Relaxed structures: Fm-3m Cu(100) on Pnma Sr2Ge(100)

15 cells of Cu(100) on 2 of Sr2Ge(100), with [035] along [010]; the film is strained by +4.7% and −1.7% in the plane and −2.2% along its normal. The learned potential PET-MAD placed the film on the substrate, for up to three pairs of terminations. DFT then relaxed up to 6 Å on each side of the interface, with the rest of the substrate held and the rest of the film rigid, and the same atoms of each slab alone.

The interface (Cu105Ge24Sr48), relaxed in r2SCAN+rVV10:
177
Lattice="-10.2805 0 0 -5.1402 -9.5694 0 0 0 50.4" pbc="T T F"
Sr -8.994 -1.841 7.561
Sr -3.854 -1.841 7.561
Sr -8.996 -5.787 8.043
Sr -3.856 -5.787 8.043
Ge -11.565 -3.706 8.791
Ge -6.424 -3.706 8.791
Ge -14.133 -8.588 9.264
Ge -8.993 -8.588 9.264
Sr -6.422 -0.573 9.915
Sr -1.282 -0.573 9.915
Sr -11.559 -6.454 10.891
Sr -6.419 -6.454 10.891
Sr -8.991 -3.097 11.253
Sr -3.851 -3.097 11.253
Sr -14.136 -8.824 12.419
Sr -8.996 -8.824 12.419
Ge -6.425 -0.974 13.12
Ge -1.285 -0.974 13.12
Ge -8.995 -5.759 13.177
Ge -3.855 -5.759 13.177
Sr -11.566 -4.032 13.944
Sr -6.425 -4.032 13.944
Sr -11.566 -7.893 15.025
Sr -6.425 -7.893 15.025
Sr -8.995 -1.677 15.327
Sr -3.855 -1.677 15.327
Sr -8.995 -5.537 16.408
Sr -3.855 -5.537 16.408
Ge -14.136 -8.595 17.232
Ge -8.995 -8.595 17.232
Ge -11.566 -3.81 17.175
Ge -6.425 -3.81 17.175
Sr -6.425 -0.753 17.999
Sr -1.285 -0.753 17.999
Sr -11.566 -6.461 19.08
Sr -6.425 -6.461 19.08
Sr -8.995 -3.108 19.382
Sr -3.855 -3.108 19.382
Sr -14.136 -8.817 20.463
Sr -8.995 -8.817 20.463
Ge -6.425 -0.974 21.23
Ge -1.285 -0.974 21.23
Ge -8.995 -5.759 21.287
Ge -3.855 -5.759 21.287
Sr -11.566 -4.032 22.054
Sr -6.425 -4.032 22.054
Sr -11.566 -7.893 23.135
Sr -6.425 -7.893 23.135
Sr -8.995 -1.677 23.437
Sr -3.855 -1.677 23.437
Sr -8.995 -5.537 24.519
Sr -3.855 -5.537 24.519
Ge -14.136 -8.595 25.343
Ge -8.995 -8.595 25.343
Ge -11.566 -3.81 25.285
Ge -6.425 -3.81 25.285
Sr -1.306 -0.729 26.005
Sr -6.407 -0.67 26.197
Sr -11.485 -6.563 27.096
Sr -6.499 -6.509 27.054
Sr -3.974 -3.17 27.288
Sr -8.842 -3.215 27.446
Sr -14.312 -9.098 28.83
Ge -3.836 -5.77 28.946
Ge -6.487 -0.763 29.263
Ge -8.989 -5.74 29.456
Sr -8.855 -9.211 29.553
Sr -11.671 -3.738 30.102
Sr -6.297 -3.595 30.208
Sr -11.728 -7.318 30.478
Sr -6.227 -7.01 30.566
Ge -1.078 -0.672 30.852
Cu -8.904 -5.461 32.207
Cu -2.733 -1.676 32.446
Cu -7.485 -0.4 32.407
Cu -14.994 -9.212 32.484
Cu -5.108 -0.942 32.47
Cu -7.26 -8.762 32.623
Cu -3.417 -4.182 32.64
Cu -10.536 -2.248 32.567
Cu -9.587 -7.964 32.686
Cu -4.027 -6.63 32.732
Cu -8.166 -2.934 32.662
Cu -11.279 -4.84 32.767
Cu -6.461 -5.824 32.925
Cu -5.752 -3.468 32.902
Cu -11.967 -7.292 33.082
Cu -13.569 -8.431 34.338
Cu -5.64 -7.701 34.3
Cu -8.013 -7.014 34.317
Cu -9.732 -3.809 34.341
Cu -1.84 -3.128 34.328
Cu -4.187 -2.451 34.348
Cu -9.039 -1.278 34.309
Cu -1.15 -0.653 34.346
Cu -11.095 -9.04 34.37
Cu -10.308 -6.302 34.431
Cu -6.66 -1.834 34.369
Cu -3.576 -0.034 34.352
Cu -12.814 -5.627 34.508
Cu -4.88 -5.063 34.518
Cu -7.4 -4.394 34.484
Cu -15.059 -9.264 36.118
Cu -7.161 -8.598 36.09
Cu -9.55 -7.975 36.115
Cu -11.947 -7.351 36.072
Cu -4.08 -6.751 36.115
Cu -6.474 -6.076 36.117
Cu -11.248 -4.727 36.149
Cu -5.787 -3.443 36.117
Cu -8.2 -2.813 36.149
Cu -10.58 -2.214 36.105
Cu -2.682 -1.552 36.127
Cu -7.51 -0.305 36.144
Cu -8.86 -5.404 36.153
Cu -3.368 -4.051 36.157
Cu -5.095 -0.945 36.15
Cu -8.697 -9.548 37.872
Cu -11.095 -8.91 37.872
Cu -13.494 -8.272 37.872
Cu -5.612 -7.634 37.872
Cu -8.011 -6.996 37.872
Cu -10.41 -6.358 37.872
Cu -12.809 -5.72 37.872
Cu -4.927 -5.082 37.872
Cu -7.326 -4.444 37.872
Cu -9.725 -3.806 37.872
Cu -1.843 -3.168 37.872
Cu -4.242 -2.53 37.872
Cu -6.64 -1.892 37.872
Cu -9.039 -1.254 37.872
Cu -1.158 -0.617 37.872
Cu -15.036 -9.229 39.584
Cu -7.155 -8.591 39.584
Cu -9.553 -7.953 39.584
Cu -11.952 -7.315 39.584
Cu -4.07 -6.677 39.584
Cu -6.469 -6.039 39.584
Cu -8.868 -5.401 39.584
Cu -11.267 -4.763 39.584
Cu -3.385 -4.125 39.584
Cu -5.784 -3.487 39.584
Cu -8.183 -2.849 39.584
Cu -10.581 -2.211 39.584
Cu -2.7 -1.573 39.584
Cu -5.098 -0.935 39.584
Cu -7.497 -0.298 39.584
Cu -8.698 -9.55 41.326
Cu -11.097 -8.912 41.326
Cu -13.496 -8.274 41.326
Cu -5.614 -7.636 41.326
Cu -8.013 -6.998 41.326
Cu -10.411 -6.36 41.326
Cu -12.81 -5.722 41.326
Cu -4.928 -5.084 41.326
Cu -7.327 -4.446 41.326
Cu -9.726 -3.808 41.326
Cu -1.844 -3.171 41.326
Cu -4.243 -2.533 41.326
Cu -6.642 -1.895 41.326
Cu -9.041 -1.257 41.326
Cu -1.159 -0.619 41.326
Cu -15.036 -9.232 43.005
Cu -7.155 -8.594 43.005
Cu -9.553 -7.956 43.005
Cu -11.952 -7.318 43.005
Cu -4.071 -6.68 43.005
Cu -6.469 -6.042 43.005
Cu -8.868 -5.404 43.005
Cu -11.267 -4.766 43.005
Cu -3.385 -4.128 43.005
Cu -5.784 -3.49 43.005
Cu -8.183 -2.852 43.005
Cu -10.581 -2.214 43.005
Cu -2.7 -1.576 43.005
Cu -5.098 -0.938 43.005
Cu -7.497 -0.3 43.005

The strained slab of Fm-3m Cu(100) alone (Cu105), relaxed in r2SCAN+rVV10:
105
Lattice="-10.2805 0 0 -5.1402 -9.5694 0 0 0 24" pbc="T T F"
Cu -15.044 -9.216 6.809
Cu -7.162 -8.576 6.809
Cu -9.562 -7.939 6.809
Cu -11.96 -7.3 6.809
Cu -4.078 -6.662 6.809
Cu -6.477 -6.024 6.809
Cu -8.876 -5.387 6.81
Cu -11.275 -4.749 6.809
Cu -3.393 -4.111 6.809
Cu -5.792 -3.475 6.809
Cu -8.19 -2.836 6.809
Cu -10.589 -2.197 6.81
Cu -2.707 -1.559 6.81
Cu -5.106 -0.923 6.809
Cu -7.505 -0.283 6.809
Cu -8.705 -9.534 8.503
Cu -11.104 -8.896 8.503
Cu -13.502 -8.258 8.503
Cu -5.62 -7.62 8.503
Cu -8.019 -6.982 8.503
Cu -10.418 -6.344 8.504
Cu -12.817 -5.706 8.504
Cu -4.935 -5.068 8.505
Cu -7.334 -4.43 8.505
Cu -9.733 -3.792 8.504
Cu -1.851 -3.154 8.504
Cu -4.25 -2.516 8.504
Cu -6.648 -1.878 8.503
Cu -9.047 -1.24 8.504
Cu -1.165 -0.602 8.504
Cu -15.044 -9.214 10.257
Cu -7.163 -8.576 10.257
Cu -9.561 -7.939 10.257
Cu -11.96 -7.301 10.257
Cu -4.078 -6.663 10.257
Cu -6.477 -6.025 10.257
Cu -8.876 -5.387 10.257
Cu -11.275 -4.749 10.257
Cu -3.393 -4.111 10.257
Cu -5.792 -3.473 10.257
Cu -8.191 -2.835 10.257
Cu -10.589 -2.197 10.257
Cu -2.708 -1.559 10.257
Cu -5.106 -0.921 10.257
Cu -7.505 -0.283 10.257
Cu -8.704 -9.534 12.001
Cu -11.103 -8.896 12.001
Cu -13.502 -8.258 12.001
Cu -5.62 -7.62 12.001
Cu -8.019 -6.982 12.001
Cu -10.418 -6.344 12.001
Cu -12.817 -5.706 12.001
Cu -4.935 -5.068 12.001
Cu -7.334 -4.43 12.001
Cu -9.732 -3.792 12.001
Cu -1.851 -3.154 12.001
Cu -4.25 -2.516 12.001
Cu -6.648 -1.878 12.001
Cu -9.047 -1.24 12.001
Cu -1.165 -0.602 12.001
Cu -15.044 -9.215 13.713
Cu -7.162 -8.577 13.713
Cu -9.561 -7.939 13.713
Cu -11.96 -7.301 13.713
Cu -4.078 -6.663 13.713
Cu -6.477 -6.025 13.713
Cu -8.876 -5.387 13.713
Cu -11.275 -4.749 13.713
Cu -3.393 -4.111 13.713
Cu -5.792 -3.473 13.713
Cu -8.19 -2.835 13.713
Cu -10.589 -2.197 13.713
Cu -2.708 -1.559 13.713
Cu -5.106 -0.921 13.713
Cu -7.505 -0.283 13.713
Cu -8.706 -9.536 15.456
Cu -11.104 -8.898 15.456
Cu -13.503 -8.26 15.456
Cu -5.622 -7.622 15.456
Cu -8.02 -6.984 15.456
Cu -10.419 -6.346 15.456
Cu -12.818 -5.708 15.456
Cu -4.936 -5.07 15.456
Cu -7.335 -4.432 15.456
Cu -9.734 -3.794 15.456
Cu -1.852 -3.156 15.456
Cu -4.251 -2.518 15.456
Cu -6.65 -1.88 15.456
Cu -9.048 -1.242 15.456
Cu -1.167 -0.604 15.456
Cu -15.044 -9.217 17.134
Cu -7.162 -8.579 17.134
Cu -9.561 -7.941 17.134
Cu -11.96 -7.304 17.134
Cu -4.078 -6.666 17.134
Cu -6.477 -6.028 17.134
Cu -8.876 -5.39 17.134
Cu -11.275 -4.752 17.134
Cu -3.393 -4.114 17.134
Cu -5.792 -3.476 17.134
Cu -8.191 -2.838 17.134
Cu -10.589 -2.2 17.134
Cu -2.708 -1.562 17.134
Cu -5.106 -0.924 17.134
Cu -7.505 -0.286 17.134
